Relaxed structures from a DFT study of HfHNCl adsorbed on Hf/N-terminated HfN(100)

They can include metastable forms and reference structures, such as a clean host or a free molecule. Learned potentials proposed many of the starting structures, and made any amorphous part.

A slab (ClHHf41N41), relaxed in rev-vdW-DF2 with the first 40 atoms held:
84
Lattice="10.1277 0 0 0 10.1277 0 0 0 25" pbc="T T F"
N 0.01 0 6
Hf 5.074 0 6
N 3.048 1.013 6
Hf 8.112 1.013 6
Hf 1.023 2.026 6
N 6.087 2.026 6
Hf 4.061 3.038 6
N 9.125 3.038 6
N 2.035 4.051 6
Hf 7.099 4.051 6
Hf 0.01 5.064 6
N 5.074 5.064 6
Hf 3.048 6.077 6
N 8.112 6.077 6
N 1.023 7.089 6
Hf 6.087 7.089 6
N 4.061 8.102 6
Hf 9.125 8.102 6
Hf 2.035 9.115 6
N 7.099 9.115 6
Hf 0.01 0 8.265
N 5.074 0 8.265
Hf 3.048 1.013 8.265
N 8.112 1.013 8.265
N 1.023 2.026 8.265
Hf 6.087 2.026 8.265
N 4.061 3.038 8.265
Hf 9.125 3.038 8.265
Hf 2.035 4.051 8.265
N 7.099 4.051 8.265
N 0.01 5.064 8.265
Hf 5.074 5.064 8.265
N 3.048 6.077 8.265
Hf 8.112 6.077 8.265
Hf 1.023 7.089 8.265
N 6.087 7.089 8.265
Hf 4.061 8.102 8.265
N 9.125 8.102 8.265
N 2.035 9.115 8.265
Hf 7.099 9.115 8.265
Hf 5.114 0.009 10.524
Hf 1.002 2.012 10.519
Hf 4.082 3.026 10.529
Hf 7.097 4.024 10.525
Hf 0.003 5.061 10.523
Hf 3.048 6.074 10.508
Hf 6.103 7.111 10.507
Hf 9.108 8.141 10.527
Hf 2.018 9.128 10.528
N 0.008 0.003 10.562
N 3.057 1.012 10.56
Hf 8.105 0.998 10.643
N 6.089 2.02 10.554
N 9.12 3.028 10.565
N 2.039 4.044 10.551
N 5.077 5.073 10.556
N 8.111 6.081 10.56
N 1.016 7.094 10.561
N 4.06 8.107 10.563
N 7.096 9.111 10.577
Hf 3.047 1.019 12.698
Hf 9.168 3.12 12.737
Hf 2.052 4.057 12.7
Hf 5.069 5.074 12.697
Hf 8.119 6.065 12.7
Hf 1.025 7.072 12.704
Hf 4.034 8.099 12.7
N 1.036 2.047 12.798
Hf 6.042 2.076 12.823
N 4.046 3.048 12.848
N 7.099 4.079 12.814
N 3.053 6.077 12.844
N 6.07 7.061 12.8
N 9.14 8.082 12.779
N 2.06 9.107 12.823
Hf 0.086 10.118 12.81
N 5.04 10.12 12.761
N 8.123 1.018 12.913
N 0.02 5.083 12.858
Hf 7.053 9.037 13.004
H 6.388 2.052 14.863
Hf 7.998 0.903 15.015
N 7.139 9.376 14.985
Cl 0.25 0.198 15.486

A slab (ClHHf41N41), relaxed in rev-vdW-DF2 with the first 40 atoms held:
84
Lattice="10.1277 0 0 0 10.1277 0 0 0 25" pbc="T T F"
N 0.01 0 6
Hf 5.074 0 6
N 3.048 1.013 6
Hf 8.112 1.013 6
Hf 1.023 2.026 6
N 6.087 2.026 6
Hf 4.061 3.038 6
N 9.125 3.038 6
N 2.035 4.051 6
Hf 7.099 4.051 6
Hf 0.01 5.064 6
N 5.074 5.064 6
Hf 3.048 6.077 6
N 8.112 6.077 6
N 1.023 7.089 6
Hf 6.087 7.089 6
N 4.061 8.102 6
Hf 9.125 8.102 6
Hf 2.035 9.115 6
N 7.099 9.115 6
Hf 0.01 0 8.265
N 5.074 0 8.265
Hf 3.048 1.013 8.265
N 8.112 1.013 8.265
N 1.023 2.026 8.265
Hf 6.087 2.026 8.265
N 4.061 3.038 8.265
Hf 9.125 3.038 8.265
Hf 2.035 4.051 8.265
N 7.099 4.051 8.265
N 0.01 5.064 8.265
Hf 5.074 5.064 8.265
N 3.048 6.077 8.265
Hf 8.112 6.077 8.265
Hf 1.023 7.089 8.265
N 6.087 7.089 8.265
Hf 4.061 8.102 8.265
N 9.125 8.102 8.265
N 2.035 9.115 8.265
Hf 7.099 9.115 8.265
Hf 5.076 -0.001 10.508
Hf 8.128 1.029 10.529
Hf 1.004 2.046 10.523
Hf 4.056 3.045 10.52
Hf 7.139 4.065 10.523
Hf 3.023 6.076 10.519
Hf 6.109 7.074 10.509
Hf 9.13 8.064 10.527
Hf 2.022 9.096 10.525
N 3.042 1.007 10.552
N 6.092 2.032 10.561
N 9.125 3.043 10.555
N 2.025 4.056 10.564
N 5.078 5.064 10.56
Hf 10.125 5.073 10.643
N 8.107 6.077 10.578
N 1.02 7.089 10.561
N 4.07 8.099 10.557
N 7.105 9.115 10.563
N 0.009 10.119 10.561
Hf 0.016 0 12.7
Hf 3.054 0.997 12.7
Hf 6.069 2.024 12.703
Hf 2.115 4.003 12.737
Hf 5.063 5.057 12.698
Hf 4.072 8.107 12.696
Hf 7.095 9.143 12.701
N 8.108 0.996 12.844
N 1.048 2.006 12.812
Hf 9.12 2.971 12.823
N 7.071 4.032 12.759
N 3.07 6.076 12.799
Hf 1.077 7.141 12.81
N 6.059 7.106 12.801
N 9.12 8.128 12.782
N 2.048 9.137 12.824
N 5.075 10.122 12.843
N 4.081 3.027 12.857
N 0.018 5.064 12.91
Hf 8.028 6.114 13.004
H 9.39 3.196 14.863
Hf 9.98 5.085 15.013
N 8.297 5.887 14.985
Cl 1.324 7.085 15.481
